Relaxed surfaces of Ca2AlSbO6 (P21/c)

Miller indices refer to the conventional cell with roughly a = 5.3 Å, b = 5.4 Å, c = 9.3 Å, beta = 125.2°. A slab's termination, or an adsorbate's site, needn't be the most stable one. Unless it was free, the lattice is the bulk crystal's, which may come from another functional.

A (001) slab (4 Al, 8 Ca, 24 O and 4 Sb atoms), relaxed in r2SCAN with the first 15 atoms held:
40
Lattice="5.3535 0 0 0 5.417 0 0 0 28.6541" pbc="T T F"
Sb 5.326 0 11.613
Al 2.649 2.709 11.613
O 4.181 1.585 11.915
O 3.752 4.254 11.916
Ca 2.691 0.214 13.508
O 2.237 2.609 13.48
Ca 5.275 2.922 13.517
O 0.376 5.317 13.545
O 4.215 1.545 15.109
O 3.785 4.293 15.11
Al 5.317 0 15.412
Sb 2.64 2.709 15.412
O 1.495 1.124 15.714
O 1.066 3.872 15.715
O 4.904 0.1 17.28
O 4.222 1.508 7.532
O 3.806 4.27 7.535
Sb 2.716 2.687 7.833
Al 5.24 5.382 7.899
O 1.424 1.199 8.029
O 1.157 3.946 8.031
Ca 0.041 2.527 9.624
Ca 2.582 5.229 9.628
O 4.927 0.08 9.686
O 3.045 2.787 9.749
O 1.542 1.16 11.285
O 1.114 3.833 11.288
Ca 5.352 2.488 17.294
O 3.031 2.814 17.349
Ca 2.588 5.197 17.307
O 1.545 1.136 18.923
O 1.057 3.802 18.936
Sb 5.288 0.004 19.216
Al 2.646 2.735 19.272
O 4.202 1.63 19.484
O 3.68 4.313 19.486
Ca 2.568 0.317 20.965
Ca 0.098 2.904 20.966
O 2.302 2.576 21.099
O 0.27 5.325 21.161

A (10-1) slab (4 Al, 8 Ca, 24 O and 4 Sb atoms), relaxed in r2SCAN:
40
Lattice="5.417 0 0 0 7.5992 0 0 0 25.3396" pbc="T T F"
O 1.035 0.059 7.638
O 1.074 3.689 7.777
O 2.911 5.647 8.171
Ca 5.386 5.579 8.222
Ca 5.361 1.943 8.503
Sb 2.583 7.51 8.729
O 2.944 1.883 8.813
Al 2.504 3.848 8.774
O 4.257 4.018 9.674
O 4.318 7.307 9.681
O 1.687 4.045 10.371
O 1.61 7.31 10.375
O 0.137 1.849 10.887
Sb 5.4 3.779 11.304
Al 5.398 7.587 11.3
Ca 2.514 1.88 11.359
Ca 2.951 5.695 11.363
O 5.284 5.715 11.705
O 3.839 0.277 12.392
O 3.812 3.481 12.438
O 1.103 0.287 12.902
O 1.13 3.491 12.947
O 2.576 5.651 13.634
Ca 5.223 1.887 13.98
Al 2.689 3.779 14.039
Ca 0.243 5.672 13.976
Sb 2.691 7.588 14.036
O 2.845 1.918 14.452
O 4.318 4.057 14.964
O 4.395 7.322 14.969
O 1.61 4.06 15.659
O 1.548 7.349 15.666
O 0.236 1.885 16.526
Sb 5.292 3.856 16.611
Al 5.212 7.519 16.565
Ca 2.653 1.824 16.837
Ca 2.677 5.788 17.117
O 0.202 5.72 17.168
O 3.782 0.078 17.563
O 3.743 3.708 17.701

A (11-1) slab (6 Al, 12 Ca, 36 O and 6 Sb atoms), relaxed in r2SCAN with the first 20 atoms held:
60
Lattice="7.5992 0 0 -0.0129 7.616 0 0 0 25.0833" pbc="T T F"
Ca 1.885 1.911 11.318
Ca 1.869 5.785 11.384
O 0.285 0.188 11.477
O 3.48 0.189 11.534
O 4.081 3.395 11.468
O 7.275 3.396 11.525
Ca 5.679 5.415 11.618
Ca 5.675 1.673 11.684
O 5.636 7.266 13.044
O 0.275 5.548 13.103
O 3.469 5.605 13.105
O 1.843 3.315 13.185
Sb 3.774 3.673 13.405
Al 7.573 3.673 13.405
Al 3.767 7.481 13.405
Sb 7.567 7.481 13.405
O 5.705 4.031 13.625
O 4.079 1.742 13.705
O 7.273 1.799 13.706
O 1.912 0.081 13.766
O 0.255 3.947 7.633
Ca 1.987 2.255 7.723
O 3.457 3.997 7.695
Ca 1.851 5.646 7.73
O 7.293 7.282 7.716
O 4.049 7.366 7.651
Ca 5.849 1.461 7.881
Ca 5.665 5.578 7.913
O 5.647 3.448 9.19
O 0.311 1.776 9.29
O 3.457 1.852 9.355
O 1.851 7.141 9.421
Al 3.799 3.733 9.531
Al -0.009 7.496 9.549
Sb 7.553 3.705 9.586
Sb 3.776 7.536 9.596
O 5.723 0.275 9.843
O 1.897 3.961 9.909
O 4.113 5.597 9.869
O 7.25 5.634 9.882
Ca 1.879 5.699 15.178
Ca 1.869 1.877 15.292
O 0.274 3.938 15.278
O 3.477 3.938 15.339
O 4.041 7.156 15.259
O 7.283 7.159 15.321
Ca 5.678 1.65 15.509
Ca 5.664 5.451 15.564
O 0.125 1.716 16.973
O 3.621 1.771 16.966
O 5.647 3.497 17.004
O 1.823 7.29 17.009
Al 3.696 3.695 17.13
Al 7.534 7.41 17.106
Sb 0.033 3.69 17.192
Sb 3.779 7.42 17.17
O 5.706 0.11 17.421
O 4.003 5.514 17.467
O 7.324 5.587 17.47
O 1.913 3.774 17.583

A (010) slab (4 Al, 8 Ca, 24 O and 4 Sb atoms), relaxed in r2SCAN:
40
Lattice="5.3535 0 0 0.0183 7.5992 0 0 0 25.4725" pbc="T T F"
O 3.781 3.691 7.597
O 3.806 0.114 7.746
Ca 2.846 5.811 8.255
O 0.442 1.859 8.531
Ca 2.729 1.833 8.623
O 5.164 5.717 8.748
Al 5.194 0.075 8.816
Sb 5.267 3.733 8.771
O 1.647 4.054 9.652
O 1.578 7.354 9.671
O 4.319 0.275 10.391
O 4.26 3.503 10.396
Ca 0.032 5.706 11.172
Sb 2.627 0.02 11.347
O 2.25 1.939 11.275
Al 2.639 3.774 11.334
O 3.025 5.664 11.413
Ca 5.296 1.89 11.719
O 1.084 4.067 12.452
O 1.063 7.321 12.493
O 3.751 0.268 13.02
O 3.731 3.522 12.979
Ca 2.628 5.689 13.753
O 0.339 1.865 14.06
Sb 5.313 3.82 14.125
Al 5.325 7.573 14.139
O 4.936 5.739 14.197
Ca 2.7 1.906 14.3
O 1.651 4.075 15.082
O 1.593 7.303 15.076
O 4.314 0.255 15.821
O 4.246 3.554 15.801
O 2.478 1.917 16.725
Al 2.527 3.875 16.656
Sb 2.599 7.532 16.702
Ca 0.062 5.633 16.85
O 3.128 5.658 16.942
Ca 0.16 2.011 17.217
O 1.138 3.914 17.726
O 1.113 7.49 17.875

A (11-2) slab (12 Al, 24 Ca, 72 O and 12 Sb atoms), relaxed in r2SCAN with the first 46 atoms held:
120
Lattice="9.2851 0 0 -3.1328 13.9343 0 0 0 25.1762" pbc="T T F"
Ca 7.71 2.603 10.853
Ca 0.009 6.138 10.917
Ca 1.501 9.57 10.853
Ca 3.085 13.105 10.917
O 3.351 2.915 11.058
O 6.427 9.883 11.058
O 0.881 1.659 11.196
O 3.958 8.626 11.196
O 5.524 1.362 11.436
O -0.685 8.33 11.436
Al 0 0 11.602
Sb 1.538 3.484 11.602
Al 3.076 6.967 11.602
Sb 4.614 10.451 11.602
O 6.837 5.605 11.768
O 0.628 12.572 11.768
O 2.195 5.308 12.008
O 5.271 12.275 12.008
O -0.275 4.052 12.146
O 2.801 11.019 12.146
Ca 3.068 0.829 12.287
Ca 6.144 7.796 12.287
Ca 4.651 4.364 12.351
Ca -1.558 11.332 12.351
O 7.994 0.965 12.636
O 1.785 7.932 12.636
O 4.203 6.773 13.148
O -2.006 13.74 13.148
O 6.592 3.309 13.173
O 0.383 10.276 13.173
Sb 6.181 1.378 13.305
Al 7.719 4.861 13.305
Sb -0.028 8.345 13.305
Al 1.51 11.828 13.305
O -0.439 6.414 13.438
O 2.637 13.381 13.438
O 1.949 2.95 13.462
O 5.025 9.917 13.462
O 4.367 1.791 13.975
O -1.842 8.758 13.975
Ca 0.009 1.926 14.323
Ca 1.501 5.358 14.26
Ca 3.085 8.893 14.323
Ca 4.577 12.325 14.26
O 6.427 5.671 14.465
O 0.218 12.638 14.465
O 0.22 0.191 7.559
Ca 5.949 3.373 7.647
O 3.296 7.158 7.559
Ca -0.26 10.34 7.647
O 0.997 5.625 7.751
O 4.073 12.592 7.751
O 8.423 2.777 8.053
O 5.485 5.504 8.097
O 2.214 9.744 8.053
O -0.724 12.471 8.097
Sb 7.786 0.554 8.177
Sb 1.577 7.521 8.177
O 6.056 1.255 8.386
O 3.82 2.798 8.353
O -0.153 8.222 8.386
O 6.896 9.765 8.353
Al -0.039 4.324 8.468
Al 3.037 11.291 8.468
Ca 1.811 1.519 8.746
Ca 3.243 4.959 8.72
Ca 4.887 8.486 8.746
Ca 6.32 11.926 8.72
O 8.019 5.125 9.376
O 1.81 12.092 9.376
O 1.196 3.9 9.685
O 4.272 10.867 9.685
O 3.522 0.562 9.871
Al 4.551 2.138 9.906
Sb 6.188 5.607 9.88
O 6.598 7.529 9.871
Al -1.658 9.105 9.906
Sb -0.021 12.574 9.88
O 5.81 3.597 10.039
O -0.399 10.565 10.039
O 8.108 0.287 10.07
O 1.899 7.254 10.07
O 4.338 5.978 10.565
O -1.871 12.945 10.565
O 3.9 4.398 14.733
O -2.309 11.366 14.733
O -0.553 4.159 14.847
O 2.523 11.126 14.847
Al 3.17 2.679 14.994
Sb 4.615 6.256 15.014
Al 6.246 9.646 14.994
Sb -1.594 13.223 15.014
O 2.033 1.205 15.228
O 6.752 1.491 15.242
O 5.11 8.172 15.228
O 0.543 8.458 15.242
O 2.75 6.82 15.413
O 5.826 13.787 15.413
Ca 4.574 0.098 15.886
Ca 7.65 7.065 15.886
Ca 5.726 3.706 16.305
Ca -0.483 10.674 16.305
Al 7.755 0.614 16.423
Al 1.546 7.581 16.423
O 3.977 2.228 16.606
O 1.641 3.633 16.553
O 7.053 9.195 16.606
O 4.717 10.601 16.553
Sb -0.161 4.156 16.744
Sb 2.915 11.124 16.744
O 5.162 6.083 16.849
O 0.425 6.202 16.758
O -1.047 13.05 16.849
O 3.501 13.169 16.758
O 8.759 1.994 17.058
O 2.55 8.961 17.058
Ca 1.902 1.471 17.406
Ca 4.978 8.439 17.406
O 7.506 4.621 17.511
O 1.297 11.588 17.511

A (110) slab (6 Al, 12 Ca, 36 O and 6 Sb atoms), relaxed in r2SCAN with the first 25 atoms held:
60
Lattice="7.616 0 0 3.776 8.5057 0 0 0 25.2537" pbc="T T F"
O 3.58 0.546 10.94
O 9.608 5.491 10.912
Al 3.866 5.085 11.046
Sb 7.674 5.085 11.046
O 7.991 1.118 11.152
O 5.74 4.678 11.179
O 4.227 6.853 11.685
Ca 5.974 2.483 12.003
Ca 2.1 2.444 12.058
O 7.461 6.651 12.233
O 9.556 8.347 12.344
O 7.996 3.949 12.633
Sb 3.872 8.482 12.747
Al 7.68 8.482 12.747
O 3.589 4.51 12.86
O 2.029 0.112 13.15
O 4.123 1.808 13.26
Ca 9.484 6.015 13.436
Ca 5.611 5.976 13.49
O 7.358 1.606 13.808
O 5.845 3.781 14.314
O 3.593 7.341 14.342
Sb 3.911 3.374 14.448
Al 7.719 3.374 14.448
O 8.004 7.913 14.554
O 5.988 6.471 7.359
Sb 3.863 6.889 7.487
O 9.245 6.209 7.633
O 4.058 3.016 7.84
Al 7.631 6.881 7.879
O 4.127 0.04 8.318
Ca 2.208 4.183 8.613
Ca 5.73 4.278 8.651
O 11.325 8.418 8.736
O 1.873 1.677 8.994
O 4.025 5.741 9.136
Sb 3.858 1.724 9.249
Al 7.721 1.659 9.475
O 7.316 6.253 9.545
O 5.855 1.806 9.654
O 7.808 3.566 9.685
Ca 9.427 7.744 10.085
Ca 5.648 7.792 10.077
O 3.557 3.329 10.458
O 1.985 3.004 14.585
O 8.034 5.189 15.007
Ca 2.058 0.801 15.632
O 3.708 4.948 15.744
O 5.748 6.567 15.81
Ca 6.003 0.843 15.854
Al 3.871 6.789 16
O 4.24 2.424 16.117
O 7.541 2.803 16.206
Sb 7.719 6.784 16.223
O 9.713 6.756 16.516
Ca 5.871 4.227 16.707
Ca 9.293 4.228 16.79
O 4.077 8.355 16.796
O 3.753 0.004 17.039
O 7.55 5.458 17.631
